Relaxed point defects in Ga3LiBeMg2Te8 (P-4)

Each is one defect in a periodic cell, named by the atoms that it adds and removes. Nearby atoms may have rearranged, and its site needn't be the most stable one. Unless it was free, the lattice is the bulk crystal's, which may come from another functional.

One interstitial Mg atom (Be4Ga12Li4Mg9Te32, charge +2), relaxed in r2SCAN:
61
Lattice="-12.4906 0 0 0 -12.4906 0 -6.2453 -6.2453 11.7847" pbc="T T T"
Mg -9.363 -9.376 0.039
Ga -0.067 -6.189 0.115
Ga -6.175 -0.065 0.12
Te -4.721 -10.786 1.386
Te -1.529 -7.946 1.386
Te -4.728 -4.561 1.388
Te -10.983 -4.536 1.385
Te -7.76 -1.706 1.389
Te -1.53 -1.683 1.394
Te -11.077 -10.961 1.567
Te -7.664 -7.776 1.57
Mg -3.109 -12.481 2.969
Mg -3.138 -6.254 2.964
Ga -12.513 -3.121 3.012
Ga -6.228 -3.125 3.012
Mg -9.294 -12.592 3.067
Ga -6.201 -9.46 3.092
Ga -12.535 -9.273 3.09
Mg -9.447 -6.145 3.067
Te -10.903 -14.254 4.589
Te -4.628 -14.213 4.555
Te -14.093 -10.759 4.577
Te -7.86 -10.78 4.612
Te -10.871 -7.965 4.614
Te -4.632 -7.988 4.579
Te -14.106 -4.533 4.555
Te -7.826 -4.496 4.589
Be -9.364 -15.621 5.938
Li -12.47 -12.484 5.923
Li -6.227 -12.518 5.947
Be -15.61 -9.378 5.937
Li -6.256 -6.271 5.924
Be -15.612 -3.129 5.898
Be -9.366 -9.375 5.983
Li -12.51 -6.236 5.95
Te -14.211 -14.101 7.263
Te -8.008 -14.068 7.284
Te -10.784 -10.878 7.319
Te -4.523 -10.881 7.29
Te -14.23 -7.858 7.294
Te -7.966 -7.854 7.317
Te -10.744 -4.661 7.283
Te -4.537 -4.629 7.266
Mg -6.351 -15.684 8.807
Mg -12.392 -15.535 8.809
Ga -15.533 -12.439 8.78
Ga -15.709 -6.295 8.783
Ga -9.378 -12.472 8.866
Mg -12.501 -9.356 8.915
Mg -6.237 -9.374 8.909
Ga -9.377 -6.262 8.864
Te -14.013 -17.33 10.301
Te -17.205 -13.908 10.307
Te -7.959 -17.216 10.485
Te -10.777 -14.019 10.495
Te -14.203 -10.96 10.487
Te -7.937 -10.957 10.475
Te -17.023 -7.783 10.496
Te -10.789 -7.789 10.488
Ga -12.441 -12.435 11.747
Ga -6.302 -6.309 11.746

One interstitial Mg atom (Be4Ga12Li4Mg9Te32, charge +1, atomic moments summing to 0.6 μB), relaxed in r2SCAN:
61
Lattice="-12.4906 0 0 0 -12.4906 0 -6.2453 -6.2453 11.7847" pbc="T T T"
Mg -9.374 -9.37 0.031
Ga -6.159 -12.571 0.24
Ga -12.576 -6.203 0.254
Te -4.62 -10.694 1.374
Te -1.691 -8.052 1.37
Te -4.759 -4.571 1.4
Te -10.882 -4.428 1.365
Te -7.878 -1.793 1.364
Te -1.509 -1.661 1.414
Te -11.096 -10.952 1.567
Te -7.663 -7.776 1.572
Mg -9.321 -12.622 3.047
Mg -3.1 -12.444 2.974
Mg -3.17 -6.287 2.96
Ga -12.454 -3.106 3.003
Ga -6.295 -3.13 3.001
Ga -6.153 -9.446 3.082
Ga -12.615 -9.269 3.076
Mg -9.441 -6.101 3.052
Te -4.634 -14.218 4.51
Te -14.088 -4.551 4.498
Te -10.909 -14.237 4.64
Te -14.095 -10.767 4.634
Te -7.852 -10.794 4.556
Te -10.877 -7.959 4.554
Te -4.654 -7.968 4.636
Te -7.826 -4.508 4.638
Be -3.103 -3.139 5.84
Li -6.22 -12.52 5.927
Be -9.358 -9.376 5.929
Li -12.498 -6.243 5.929
Be -9.364 -15.618 5.967
Li -12.458 -12.463 5.955
Be -15.621 -9.373 5.966
Li -6.254 -6.252 5.975
Te -14.183 -14.13 7.206
Te -7.997 -14.059 7.3
Te -10.767 -10.855 7.303
Te -4.528 -10.891 7.302
Te -7.951 -7.884 7.283
Te -14.221 -7.848 7.305
Te -10.744 -4.673 7.295
Te -4.516 -4.605 7.251
Mg -6.305 -15.652 8.821
Mg -12.421 -15.568 8.814
Ga -15.532 -12.501 8.752
Ga -15.689 -6.259 8.788
Ga -9.372 -6.308 8.847
Ga -9.361 -12.437 8.873
Mg -6.261 -9.41 8.927
Mg -12.474 -9.339 8.924
Te -14.015 -17.338 10.342
Te -17.197 -13.881 10.333
Te -7.938 -17.235 10.436
Te -14.193 -10.986 10.438
Te -10.794 -14.009 10.458
Te -7.95 -10.958 10.515
Te -17.032 -7.773 10.463
Te -10.776 -7.783 10.502
Ga -12.451 -12.442 11.738
Ga -6.293 -6.302 11.74

One interstitial Be atom (Be5Ga12Li4Mg8Te32, charge +2), relaxed in r2SCAN:
61
Lattice="-12.4906 0 0 0 -12.4906 0 -6.2453 -6.2453 11.7847" pbc="T T T"
Ga -6.257 -12.481 0.078
Ga -12.48 -6.255 0.071
Te -4.786 -4.629 1.332
Te -10.956 -4.544 1.331
Te -7.788 -1.699 1.334
Te -1.47 -1.615 1.342
Te -10.909 -10.796 1.388
Te -4.74 -10.778 1.352
Te -1.503 -7.953 1.353
Te -7.832 -7.94 1.393
Mg -3.096 -12.464 2.922
Mg -3.145 -6.264 2.916
Ga -12.492 -3.109 2.947
Ga -6.244 -3.131 2.945
Mg -9.3 -12.547 2.991
Ga -6.257 -9.462 3.024
Ga -12.473 -9.268 3.024
Mg -9.432 -6.183 2.989
Te -10.886 -14.235 4.528
Te -4.626 -14.221 4.476
Te -14.058 -10.737 4.519
Te -4.667 -7.996 4.52
Te -14.101 -4.52 4.477
Te -7.839 -4.506 4.528
Te -7.863 -10.787 4.594
Te -10.86 -7.951 4.594
Be -3.118 -3.127 5.83
Li -12.454 -12.471 5.878
Li -6.216 -12.532 5.898
Be -15.609 -9.369 5.892
Li -6.273 -6.275 5.882
Li -12.514 -6.22 5.896
Be -9.367 -3.129 5.895
Be -9.364 -9.374 5.959
Te -14.195 -14.106 7.187
Te -4.549 -4.617 7.189
Te -7.988 -14.085 7.251
Te -10.777 -10.874 7.304
Te -4.505 -10.911 7.254
Te -7.97 -7.853 7.302
Te -14.24 -7.814 7.262
Te -10.764 -4.647 7.254
Mg -6.306 -15.672 8.795
Mg -12.436 -15.544 8.794
Ga -15.527 -12.499 8.75
Ga -9.366 -12.488 8.832
Ga -15.714 -6.229 8.754
Ga -9.384 -6.244 8.83
Mg -6.221 -9.384 8.863
Mg -12.515 -9.341 8.866
Te -14.183 -17.161 10.39
Te -7.947 -17.199 10.446
Te -17.04 -14.068 10.395
Te -14.203 -10.991 10.425
Te -7.869 -11.019 10.438
Te -17.016 -7.75 10.437
Te -10.863 -7.716 10.449
Te -10.786 -14.035 10.454
Ga -12.51 -12.515 11.704
Ga -6.232 -6.231 11.704
Be -15.608 -15.619 11.783

One interstitial Be atom (Be5Ga12Li4Mg8Te32, charge +1, atomic moments summing to 0.6 μB), relaxed in r2SCAN:
61
Lattice="-12.4906 0 0 0 -12.4906 0 -6.2453 -6.2453 11.7847" pbc="T T T"
Be -9.367 -9.389 0.007
Ga -6.201 -6.216 0.023
Ga -0.05 -0.077 0.029
Ga -6.267 -12.469 0.069
Ga -12.48 -6.263 0.067
Te -10.979 -4.55 1.347
Te -4.631 -4.467 1.308
Te -1.669 -1.779 1.314
Te -10.902 -10.763 1.375
Te -4.754 -10.777 1.361
Te -7.888 -7.959 1.379
Te -1.513 -7.932 1.374
Te -7.777 -1.674 1.36
Mg -3.111 -12.493 2.903
Mg -3.163 -6.217 2.92
Ga -12.563 -3.112 2.936
Ga -6.189 -3.108 2.935
Mg -9.325 -12.501 2.974
Ga -6.308 -9.45 3.008
Ga -12.444 -9.253 3.015
Mg -9.443 -6.205 2.975
Te -10.895 -14.232 4.488
Te -4.63 -14.197 4.524
Te -14.051 -10.748 4.481
Te -4.675 -7.997 4.496
Te -14.107 -4.535 4.527
Te -7.822 -4.511 4.476
Te -7.874 -10.789 4.613
Te -10.871 -7.931 4.626
Be -9.349 -3.13 5.848
Li -12.44 -12.46 5.87
Li -6.218 -12.51 5.91
Be -3.11 -9.377 5.862
Li -6.272 -6.268 5.878
Li -12.509 -6.204 5.929
Be -3.115 -3.119 5.853
Be -9.364 -9.362 5.969
Te -14.179 -14.102 7.204
Te -7.948 -14.119 7.211
Te -4.483 -10.921 7.238
Te -14.225 -7.832 7.23
Te -10.747 -4.629 7.234
Te -4.547 -4.621 7.206
Te -10.766 -10.875 7.306
Te -7.959 -7.853 7.31
Mg -6.314 -15.706 8.826
Mg -12.407 -15.537 8.814
Ga -15.502 -12.486 8.777
Ga -9.346 -12.534 8.795
Ga -15.72 -6.27 8.751
Ga -9.374 -6.221 8.828
Mg -12.529 -9.364 8.864
Mg -6.187 -9.395 8.857
Te -14.19 -17.164 10.379
Te -17.038 -14.074 10.395
Te -10.764 -14.004 10.445
Te -14.196 -10.975 10.449
Te -7.851 -11.049 10.393
Te -17.019 -7.769 10.434
Te -10.886 -7.698 10.415
Te -7.958 -17.225 10.465

One interstitial Ga atom (Be4Ga13Li4Mg8Te32, charge +3), loosely relaxed in r2SCAN:
61
Lattice="-12.4906 0 0 0 -12.4906 0 -6.2453 -6.2453 11.7847" pbc="T T T"
Ga -9.357 -9.385 0.03
Ga -12.525 -6.215 0.146
Ga -6.19 -12.552 0.151
Te -4.725 -10.785 1.382
Te -1.503 -7.977 1.378
Te -4.749 -4.619 1.369
Te -10.953 -4.538 1.366
Te -7.772 -1.733 1.365
Te -1.483 -1.645 1.372
Te -10.966 -10.889 1.501
Te -7.752 -7.878 1.496
Mg -3.141 -6.287 2.947
Mg -3.086 -12.478 2.952
Ga -12.496 -3.118 2.987
Ga -6.224 -3.149 2.986
Mg -9.246 -12.612 3.066
Ga -6.216 -9.519 3.104
Ga -12.499 -9.244 3.105
Mg -9.464 -6.151 3.065
Te -4.614 -14.231 4.509
Te -14.097 -4.544 4.506
Te -10.885 -14.257 4.571
Te -14.061 -10.757 4.563
Te -7.857 -10.808 4.646
Te -10.844 -7.966 4.641
Te -4.651 -8.014 4.562
Te -7.82 -4.513 4.573
Be -3.109 -3.144 5.848
Be -9.354 -15.633 5.933
Li -6.196 -12.554 5.938
Li -12.443 -12.483 5.91
Be -15.597 -9.383 5.927
Li -6.268 -6.298 5.914
Li -12.506 -6.227 5.931
Be -9.355 -9.39 6.017
Te -14.19 -14.122 7.215
Te -4.54 -4.63 7.217
Te -7.988 -14.085 7.283
Te -10.777 -10.891 7.341
Te -4.501 -10.911 7.281
Te -7.953 -7.868 7.341
Te -14.225 -7.834 7.284
Te -10.744 -4.671 7.282
Ga -15.486 -12.472 8.743
Ga -15.737 -6.278 8.747
Mg -6.342 -15.725 8.788
Mg -12.381 -15.517 8.788
Ga -9.359 -12.492 8.866
Mg -12.509 -9.354 8.903
Mg -6.21 -9.396 8.906
Ga -9.375 -6.269 8.864
Te -14.083 -17.251 10.356
Te -17.117 -14.006 10.361
Te -7.948 -17.218 10.482
Te -10.764 -14.044 10.495
Te -14.206 -10.995 10.47
Te -7.887 -11.003 10.475
Te -16.998 -7.766 10.476
Te -10.825 -7.766 10.486
Ga -12.454 -12.476 11.708
Ga -6.262 -6.287 11.708

One interstitial Ga atom (Be4Ga13Li4Mg8Te32, charge +1), loosely relaxed in r2SCAN:
61
Lattice="-12.4906 0 0 0 -12.4906 0 -6.2453 -6.2453 11.7847" pbc="T T T"
Ga -8.234 -10.555 1.121
Te -4.758 -10.778 1.327
Te -1.514 -7.904 1.324
Te -10.984 -4.519 1.34
Te -4.674 -4.522 1.325
Te -7.751 -1.691 1.324
Te -1.572 -1.73 1.357
Te -11.124 -10.943 1.458
Te -7.656 -7.767 1.464
Mg -3.121 -12.465 2.902
Mg -3.092 -6.22 2.908
Ga -6.213 -3.113 2.941
Mg -9.323 -12.535 3.012
Ga -12.535 -9.295 2.994
Mg -9.431 -6.167 2.958
Ga -12.506 -3.119 2.981
Ga -6.171 -9.337 3.072
Te -4.621 -14.209 4.505
Te -14.097 -10.75 4.516
Te -10.866 -7.971 4.526
Te -14.093 -4.523 4.547
Te -7.818 -4.5 4.499
Te -10.874 -14.253 4.555
Te -7.822 -10.74 4.597
Te -4.556 -7.943 4.567
Be -3.115 -15.605 5.88
Li -12.472 -12.474 5.859
Li -6.208 -12.514 5.913
Be -15.586 -9.39 5.918
Be -9.352 -9.347 5.925
Li -12.488 -6.256 5.903
Li -6.226 -6.228 5.864
Be -9.324 -3.139 5.891
Te -14.223 -14.06 7.223
Te -10.757 -10.878 7.242
Te -7.933 -7.828 7.241
Te -10.725 -4.655 7.221
Te -4.548 -4.596 7.249
Te -7.95 -14.1 7.258
Te -4.509 -10.89 7.268
Te -14.212 -7.87 7.259
Mg -12.385 -15.5 8.731
Ga -15.705 -6.287 8.734
Ga -15.607 -12.493 8.824
Ga -9.336 -12.469 8.789
Mg -6.227 -9.367 8.846
Ga -9.337 -6.242 8.793
Mg -6.241 -15.59 8.903
Mg -12.469 -9.373 8.856
Te -13.978 -17.335 10.173
Te -7.947 -17.218 10.439
Te -10.761 -13.991 10.421
Te -14.165 -10.962 10.428
Te -7.903 -10.973 10.412
Te -17.041 -7.76 10.447
Te -10.694 -7.836 10.407
Te -17.014 -14.01 10.471
Ga -12.408 -12.417 11.715
Ga -12.384 -6.355 11.735
Ga -6.337 -6.324 11.743
Ga -18.713 -12.473 11.775

One interstitial Ga atom (Be4Ga13Li4Mg8Te32, charge +2, atomic moments summing to 0.6 μB), relaxed in r2SCAN:
61
Lattice="-12.4906 0 0 0 -12.4906 0 -6.2453 -6.2453 11.7847" pbc="T T T"
Ga -9.342 -9.391 0.105
Ga -12.532 -6.206 0.107
Ga -6.184 -0.067 0.107
Te -4.724 -10.793 1.371
Te -1.512 -7.959 1.372
Te -10.97 -4.542 1.375
Te -4.661 -4.523 1.373
Te -7.756 -1.719 1.376
Te -1.572 -1.746 1.371
Te -11.111 -11.019 1.542
Te -7.613 -7.735 1.557
Mg -3.102 -12.493 2.946
Mg -3.118 -6.261 2.95
Ga -12.517 -3.136 2.998
Ga -6.206 -3.13 2.996
Mg -9.286 -12.598 3.051
Ga -6.193 -9.455 3.078
Ga -12.524 -9.301 3.07
Mg -9.437 -6.152 3.056
Te -10.894 -14.268 4.568
Te -4.615 -14.218 4.55
Te -14.084 -10.775 4.565
Te -7.85 -10.783 4.592
Te -10.856 -7.991 4.588
Te -4.612 -7.998 4.566
Te -14.093 -4.55 4.558
Te -7.808 -4.504 4.573
Li -12.452 -12.492 5.908
Li -6.217 -12.525 5.936
Be -15.601 -9.394 5.926
Li -12.495 -6.261 5.936
Li -6.248 -6.29 5.909
Be -15.601 -3.14 5.888
Be -9.352 -3.142 5.922
Be -9.354 -9.388 5.978
Te -14.193 -14.111 7.249
Te -7.985 -14.091 7.27
Te -10.774 -10.888 7.315
Te -4.509 -10.9 7.286
Te -14.225 -7.872 7.281
Te -7.955 -7.867 7.311
Te -10.742 -4.666 7.264
Te -4.531 -4.641 7.251
Mg -6.334 -15.709 8.81
Mg -12.382 -15.535 8.806
Ga -15.513 -12.46 8.777
Ga -9.357 -12.492 8.845
Ga -15.71 -6.306 8.771
Ga -9.376 -6.267 8.845
Mg -12.498 -9.365 8.903
Mg -6.222 -9.391 8.9
Te -14.027 -17.326 10.295
Te -17.172 -13.942 10.32
Te -7.96 -17.237 10.474
Te -10.758 -14.018 10.488
Te -14.182 -10.975 10.483
Te -7.919 -10.984 10.462
Te -17.024 -7.79 10.492
Te -10.793 -7.785 10.474
Ga -12.383 -12.404 11.749
Ga -6.342 -6.36 11.742

Te in place of one Li atom (Be4Ga12Li3Mg8Te33, charge +1), loosely relaxed in r2SCAN:
60
Lattice="-12.4906 0 0 0 -12.4906 0 -6.2453 -6.2453 11.7847" pbc="T T T"
Ga -6.254 -6.218 0.01
Ga -0.02 -6.229 0.016
Te -4.734 -10.823 1.332
Te -11.015 -10.746 1.312
Te -7.791 -7.91 1.306
Te -1.549 -7.904 1.322
Te -4.741 -4.509 1.319
Te -10.999 -4.543 1.358
Te -7.789 -1.671 1.359
Te -1.573 -1.618 1.356
Mg -9.348 -12.358 2.826
Ga -6.24 -9.341 2.894
Mg -9.355 -6.228 2.906
Mg -3.162 -6.235 2.867
Ga -12.636 -3.172 2.883
Ga -6.244 -3.094 2.95
Mg -3.097 -12.393 2.989
Ga -12.545 -9.33 2.951
Te -10.685 -14.436 4.352
Te -4.648 -14.197 4.506
Te -7.832 -10.738 4.48
Te -4.663 -7.952 4.466
Te -10.882 -7.947 4.479
Te -7.78 -4.562 4.512
Te -14.143 -4.537 4.528
Te -14.083 -10.674 4.554
Be -9.317 -9.299 5.772
Be -3.136 -9.307 5.827
Be -3.281 -3.226 5.816
Li -6.261 -12.489 5.874
Li -6.256 -6.323 5.862
Li -12.479 -6.247 5.87
Be -9.25 -3.239 5.943
Te -12.082 -13.172 6.463
Te -4.547 -10.837 7.184
Te -14.263 -7.786 7.215
Te -10.746 -4.666 7.24
Te -7.974 -14.08 7.253
Te -7.977 -7.857 7.254
Te -4.629 -4.696 7.262
Te -10.618 -10.74 7.366
Te -14.552 -14.404 7.524
Ga -15.732 -12.377 8.833
Mg -12.581 -9.281 8.831
Mg -6.21 -9.331 8.849
Ga -9.384 -6.272 8.822
Ga -15.615 -6.203 8.828
Mg -12.364 -15.592 8.876
Mg -6.263 -15.594 8.88
Ga -9.286 -12.482 8.898
Te -14.116 -17.221 10.423
Te -7.944 -17.237 10.418
Te -17.066 -13.959 10.447
Te -14.171 -10.963 10.393
Te -10.814 -7.807 10.42
Te -17.039 -7.733 10.447
Te -10.769 -13.961 10.489
Te -7.877 -10.915 10.453
Ga -6.248 -18.723 11.777
Ga -12.49 -6.276 11.778

Te in place of one Li atom (Be4Ga12Li3Mg8Te33, charge +3), relaxed in r2SCAN:
60
Lattice="-12.4906 0 0 0 -12.4906 0 -6.2453 -6.2453 11.7847" pbc="T T T"
Ga -6.245 -6.245 0.038
Te -10.973 -10.805 1.301
Te -4.735 -10.791 1.306
Te -1.538 -7.939 1.312
Te -10.97 -4.555 1.323
Te -7.764 -1.709 1.324
Te -1.538 -1.673 1.301
Te -7.759 -7.926 1.367
Te -4.737 -4.553 1.36
Mg -3.232 -12.577 2.817
Mg -9.264 -12.395 2.804
Ga -6.236 -9.375 2.94
Ga -12.4 -9.284 2.858
Mg -9.367 -6.238 2.908
Mg -3.119 -6.245 2.894
Ga -12.601 -3.2 2.852
Ga -6.256 -3.123 2.956
Te -10.73 -14.36 4.358
Te -14.235 -10.648 4.397
Te -4.659 -14.225 4.521
Te -7.825 -10.767 4.514
Te -10.888 -7.959 4.518
Te -4.572 -8.032 4.5
Te -14.089 -4.54 4.521
Te -7.891 -4.488 4.527
Be -9.308 -9.317 5.772
Be -3.183 -3.192 5.78
Te -12.466 -12.516 5.889
Li -6.241 -12.496 5.877
Li -6.233 -6.273 5.871
Li -12.481 -6.248 5.891
Be -9.308 -15.663 6.035
Be -15.659 -9.333 6.043
Te -7.953 -14.07 7.268
Te -4.555 -10.893 7.272
Te -7.986 -7.875 7.258
Te -14.219 -7.815 7.259
Te -10.78 -4.653 7.269
Te -4.524 -4.625 7.257
Te -14.387 -14.264 7.41
Te -10.629 -10.699 7.4
Ga -9.371 -6.253 8.823
Ga -15.631 -6.232 8.828
Mg -6.238 -15.607 8.88
Ga -9.302 -12.558 8.914
Ga -15.697 -12.399 8.917
Mg -6.252 -9.355 8.889
Mg -12.421 -15.703 8.97
Mg -12.582 -9.258 8.962
Te -7.932 -17.228 10.413
Te -17.037 -7.763 10.436
Te -14.199 -17.233 10.464
Te -17.028 -14.022 10.473
Te -10.805 -14.008 10.474
Te -14.172 -10.967 10.468
Te -7.929 -10.963 10.47
Te -10.772 -7.772 10.462
Ga -6.247 -6.248 11.738
Ga -18.732 -12.497 11.782
Ga -12.491 -6.262 11.776

Te in place of one Li atom (Be4Ga12Li3Mg8Te33, charge -1), relaxed in r2SCAN:
60
Lattice="-12.4906 0 0 0 -12.4906 0 -6.2453 -6.2453 11.7847" pbc="T T T"
Te -1.408 -7.943 1.171
Te -10.911 -10.779 1.324
Te -4.697 -10.835 1.35
Te -7.725 -7.879 1.332
Te -4.723 -4.5 1.34
Te -1.477 -1.626 1.347
Te -10.942 -4.487 1.362
Te -7.782 -1.538 1.421
Mg -3.089 -6.333 2.68
Ga -6.224 -9.38 2.917
Ga -12.48 -9.347 2.908
Mg -9.366 -6.216 2.895
Ga -6.288 -3.077 2.913
Mg -3.046 -12.46 2.977
Mg -9.439 -12.445 3.046
Ga -12.449 -3.051 2.978
Te -14.065 -4.691 4.3
Te -4.552 -7.988 4.395
Te -4.622 -14.3 4.466
Te -13.958 -10.76 4.519
Te -10.848 -7.959 4.486
Te -7.89 -4.458 4.49
Te -10.99 -14.139 4.643
Te -7.797 -10.74 4.554
Be -3.343 -3.59 5.52
Li -6.413 -6.446 5.567
Be -15.518 -9.359 5.794
Be -9.392 -15.544 5.876
Li -6.157 -12.519 5.916
Be -9.34 -9.332 5.887
Li -12.44 -6.219 5.878
Te -4.769 -5.004 7.139
Te -10.741 -10.846 7.235
Te -4.448 -10.8 7.205
Te -14.153 -7.852 7.225
Te -7.983 -7.805 7.248
Te -7.956 -14.066 7.265
Te -10.773 -4.553 7.267
Te -13.41 -13.012 7.42
Te -15.099 -15.216 7.552
Mg -6.071 -15.548 8.76
Mg -12.505 -15.444 8.825
Ga -9.347 -12.418 8.823
Mg -6.205 -9.311 8.794
Ga -15.591 -6.297 8.79
Ga -9.343 -6.15 8.808
Ga -15.389 -12.098 8.913
Mg -12.4 -9.311 8.878
Te -16.927 -13.818 10.331
Te -14.105 -17.245 10.397
Te -7.81 -17.157 10.363
Te -7.87 -10.896 10.398
Te -17.017 -7.787 10.444
Te -10.721 -7.716 10.441
Te -10.738 -13.948 10.498
Te -14.109 -10.648 10.686
Ga -18.642 -12.401 11.722
Ga -18.681 -18.703 11.766
Ga -12.466 -12.408 11.765
Ga -12.465 -6.249 11.778

Te in place of one Li atom (Be4Ga12Li3Mg8Te33, charge -3), loosely relaxed in r2SCAN:
60
Lattice="-12.4906 0 0 0 -12.4906 0 -6.2453 -6.2453 11.7847" pbc="T T T"
Ga -0.181 -12.462 0.016
Ga -6.267 -6.198 0.008
Ga -6.19 -0.07 0.122
Te -1.938 -1.738 0.801
Te -11.23 -4.573 1.27
Te -4.707 -4.524 1.328
Te -11.131 -10.762 1.373
Te -1.658 -7.92 1.366
Te -4.661 -10.858 1.481
Te -7.829 -7.721 1.483
Te -7.76 -1.604 1.549
Ga -12.922 -3.023 2.674
Ga -6.353 -9.421 2.93
Mg -2.727 -12.546 3.025
Ga -12.567 -9.215 3.034
Mg -3.266 -6.271 2.971
Mg -9.357 -5.718 3.124
Ga -6.166 -3.112 3.075
Mg -9.949 -12.63 3.188
Te -12.687 -13.371 4.029
Te -9.886 -2.784 3.997
Te -8.022 -10.819 4.45
Te -4.762 -8.026 4.539
Te -10.816 -7.825 4.478
Te -14.216 -4.558 4.482
Te -4.525 -14.145 4.555
Te -14.132 -10.447 4.725
Te -7.249 -4.827 4.807
Li -6.228 -12.41 5.818
Be -15.556 -15.557 5.945
Be -9.426 -9.372 5.868
Li -12.49 -6.172 5.86
Be -3.243 -9.208 6.016
Be -8.862 -3.391 6.003
Li -5.916 -6.488 6.339
Te -10.878 -11.001 7.04
Te -10.683 -4.59 7.227
Te -7.852 -14.059 7.275
Te -14.172 -13.98 7.269
Te -8.006 -7.913 7.303
Te -14.294 -7.712 7.31
Te -4.564 -10.844 7.356
Te -4.413 -4.556 7.413
Mg -12.584 -9.478 8.643
Ga -9.464 -12.491 8.673
Mg -12.494 -15.585 8.818
Ga -9.454 -6.28 8.793
Mg -6.239 -15.59 8.911
Ga -15.648 -12.558 8.88
Mg -6.265 -9.345 8.98
Ga -15.525 -6.115 9.017
Te -11.003 -7.801 10.237
Te -8.019 -17.193 10.347
Te -8.037 -11.034 10.319
Te -10.846 -13.973 10.406
Te -14.204 -10.94 10.426
Te -17.102 -14.038 10.535
Te -17.092 -7.651 10.505
Te -14.049 -17.12 10.594
Ga -6.403 -12.532 11.733

Te in place of one Li atom (Be4Ga12Li3Mg8Te33, charge +2, atomic moments summing to 0.6 μB), relaxed in r2SCAN:
60
Lattice="-12.4906 0 0 0 -12.4906 0 -6.2453 -6.2453 11.7847" pbc="T T T"
Ga -12.493 -6.272 0.008
Ga -6.251 -6.234 0.004
Te -10.995 -10.78 1.332
Te -4.726 -10.805 1.321
Te -7.767 -7.922 1.328
Te -1.531 -7.945 1.341
Te -10.994 -4.56 1.334
Te -4.738 -4.541 1.328
Te -7.775 -1.691 1.329
Te -1.556 -1.646 1.327
Mg -9.279 -12.368 2.816
Mg -3.171 -12.505 2.909
Ga -6.227 -9.353 2.915
Ga -12.461 -9.325 2.947
Mg -9.364 -6.24 2.895
Mg -3.141 -6.249 2.871
Ga -12.638 -3.205 2.858
Ga -6.26 -3.122 2.937
Te -10.708 -14.401 4.319
Te -4.67 -14.229 4.506
Te -14.163 -10.694 4.492
Te -7.818 -10.735 4.504
Te -4.599 -8.002 4.483
Te -10.879 -7.941 4.517
Te -14.125 -4.551 4.524
Te -7.843 -4.532 4.511
Be -9.27 -9.26 5.788
Li -6.227 -6.284 5.831
Be -3.254 -3.228 5.799
Li -6.247 -12.494 5.871
Li -12.481 -6.242 5.896
Be -15.635 -9.33 5.959
Be -9.294 -3.198 5.97
Te -12.173 -12.852 6.206
Te -7.978 -14.067 7.243
Te -4.562 -10.862 7.241
Te -14.246 -7.794 7.25
Te -7.938 -7.814 7.264
Te -4.596 -4.67 7.265
Te -10.773 -4.636 7.263
Te -14.477 -14.32 7.417
Te -10.583 -10.643 7.388
Ga -15.65 -6.225 8.84
Ga -9.368 -6.238 8.828
Mg -12.462 -15.671 8.93
Mg -6.269 -15.598 8.875
Ga -9.302 -12.496 8.881
Ga -15.719 -12.404 8.865
Mg -12.577 -9.26 8.9
Mg -6.243 -9.34 8.892
Te -7.945 -17.212 10.438
Te -10.816 -13.978 10.422
Te -14.172 -10.971 10.411
Te -10.791 -7.775 10.434
Te -14.188 -17.235 10.462
Te -17.041 -14.012 10.451
Te -7.904 -10.962 10.474
Te -17.042 -7.759 10.466
Ga -6.248 -18.724 11.765
Ga -12.485 -6.263 11.777

Te in place of one Mg atom (Be4Ga12Li4Mg7Te33, charge +2), loosely relaxed in r2SCAN:
60
Lattice="-12.4906 0 0 0 -12.4906 0 -6.2453 -6.2453 11.7847" pbc="T T T"
Ga -12.489 -12.479 0.016
Ga -12.49 -6.254 0.011
Ga -6.312 -12.474 0.071
Ga -6.251 -6.253 0.064
Te -10.972 -10.791 1.338
Te -1.524 -7.933 1.333
Te -10.951 -4.569 1.329
Te -4.747 -4.535 1.343
Te -4.727 -10.829 1.351
Te -7.779 -7.947 1.362
Te -7.788 -1.71 1.357
Te -1.506 -1.673 1.355
Mg -9.376 -12.479 2.912
Mg -3.127 -12.515 2.939
Ga -12.493 -9.36 2.941
Mg -9.361 -6.238 2.934
Mg -3.115 -6.233 2.89
Ga -6.232 -9.369 2.962
Ga -12.467 -3.12 2.955
Ga -6.253 -3.12 2.986
Te -10.871 -14.216 4.522
Te -4.64 -14.233 4.539
Te -14.091 -10.767 4.504
Te -7.844 -10.76 4.521
Te -10.892 -7.968 4.512
Te -4.614 -7.968 4.516
Te -14.094 -4.514 4.502
Te -7.855 -4.514 4.537
Li -12.557 -12.545 5.828
Be -3.155 -9.444 5.834
Be -9.325 -9.3 5.825
Li -12.441 -6.206 5.844
Be -9.363 -15.609 5.889
Li -6.248 -12.505 5.881
Li -6.246 -6.257 5.869
Be -15.602 -3.129 5.879
Te -10.641 -11.008 7.099
Te -4.552 -10.874 7.245
Te -14.316 -7.761 7.168
Te -4.516 -4.655 7.229
Te -14.229 -14.097 7.258
Te -7.963 -14.102 7.26
Te -7.972 -7.845 7.25
Te -10.778 -4.609 7.251
Ga -15.706 -12.542 8.761
Te -12.472 -9.387 8.844
Ga -9.305 -6.16 8.752
Mg -12.495 -15.597 8.861
Mg -6.225 -15.624 8.865
Ga -9.3 -12.545 8.891
Mg -6.253 -9.356 8.869
Ga -15.695 -6.184 8.906
Te -14.167 -17.21 10.441
Te -7.925 -17.2 10.447
Te -10.841 -13.985 10.449
Te -17.043 -14.025 10.459
Te -14.373 -11.036 10.544
Te -7.925 -10.96 10.453
Te -17.054 -7.774 10.467
Te -10.675 -7.644 10.533
